Relaxed crystal structures

NbSeF3 (R3m), relaxed in r2SCAN+D4:
{"group": "R3m", "cell": {"a": 8.518, "c": 5.582}, "sites": [["Nb", "3a", 0, 0, 0], ["Se", "3a", 0, 0, 0.4075], ["F", "9b", 0.1207, 0.8793, 0.9064]]}

NbSeCl3 (P2/c), relaxed in r2SCAN+D4:
{"group": "P2/c", "cell": {"a": 6.331, "b": 6.785, "c": 11.972, "beta": 98.48}, "sites": [["Nb", "4g", 0.927, 0.1425, 0.3538], ["Se", "4g", 0.1693, 0.4236, 0.3013], ["Cl", "4g", 0.2472, 0.9479, 0.3037], ["Cl", "4g", 0.1534, 0.1779, 0.5433], ["Cl", "4g", 0.6401, 0.285, 0.4311]]}

ZrSeCl3 (P2/c), relaxed in r2SCAN+D4:
{"group": "P2/c", "cell": {"a": 6.483, "b": 6.912, "c": 12.555, "beta": 98.68}, "sites": [["Zr", "4g", 0.9059, 0.1514, 0.3657], ["Se", "4g", 0.1614, 0.4223, 0.3048], ["Cl", "4g", 0.2416, 0.9567, 0.2974], ["Cl", "4g", 0.1568, 0.1755, 0.5435], ["Cl", "4g", 0.6394, 0.3072, 0.4402]]}

C3HSe (P-1), relaxed in r2SCAN+D4:
{"group": "P-1", "cell": {"a": 6.167, "b": 6.173, "c": 4.216, "alpha": 74.62, "beta": 60.01, "gamma": 79.77}, "sites": [["C", "2i", 1.1147, -0.0026, 0.0009], ["C", "2i", 0.2586, 0.1749, -0.0935], ["C", "2i", 0.4768, 1.1139, 0.9401], ["Se", "2i", 0.266, 0.7197, 1.146], ["H", "2i", 0.2044, 0.3466, -0.1864]]}

C3HSe (Cmcm), relaxed in r2SCAN+D4:
{"group": "Cmcm", "cell": {"a": 7.142, "b": 6.791, "c": 12.174}, "sites": [["C", "4c", 0, 0.0261, 0.25], ["C", "4c", 0, 0.821, 0.25], ["C", "8f", 0, 0.1109, 0.1433], ["C", "8f", 0, 0.981, 0.0576], ["Se", "8f", 0, 0.7162, 0.1094], ["H", "8f", 0, 0.2687, 0.1302]]}

C3SeCl (P2/c), relaxed in r2SCAN+D4:
{"group": "P2/c", "cell": {"a": 4.022, "b": 7.302, "c": 12.384, "beta": 101.12}, "sites": [["C", "4g", 0.9363, 0.0866, 0.0052], ["C", "4g", 0.8992, 0.138, 0.1119], ["C", "4g", 0.0038, 1.0091, 0.1925], ["Se", "4g", 0.1606, 0.7947, 0.1303], ["Cl", "4g", 0.7135, 0.3436, 0.1321]]}

C3SeBr (C2/c), relaxed in PBE+D3:
{"group": "C2/c", "cell": {"a": 17.881, "b": 3.98, "c": 12.473, "beta": 125.68}, "sites": [["C", "8f", 0.0435, 0.0651, 0.047], ["C", "8f", 0.0666, 0.0955, 0.1759], ["C", "8f", -0.0008, -0.0026, 0.1918], ["Se", "8f", 0.8936, 0.8285, 0.0273], ["Br", "8f", 0.1833, 0.2735, 0.3115]]}

C3SeCl (Pma2), relaxed in r2SCAN+D4:
{"group": "Pma2", "cell": {"a": 12.287, "b": 7.344, "c": 3.876}, "sites": [["C", "2c", 0.25, 0.0291, 0.019], ["C", "2c", 0.25, 0.8529, 0.888], ["C", "4d", 0.1423, 0.0974, 0.0726], ["C", "4d", 0.0575, 0.9829, 0.9923], ["Se", "4d", 0.1125, 0.7569, 0.8273], ["Cl", "4d", 0.1186, 0.3135, 0.231]]}
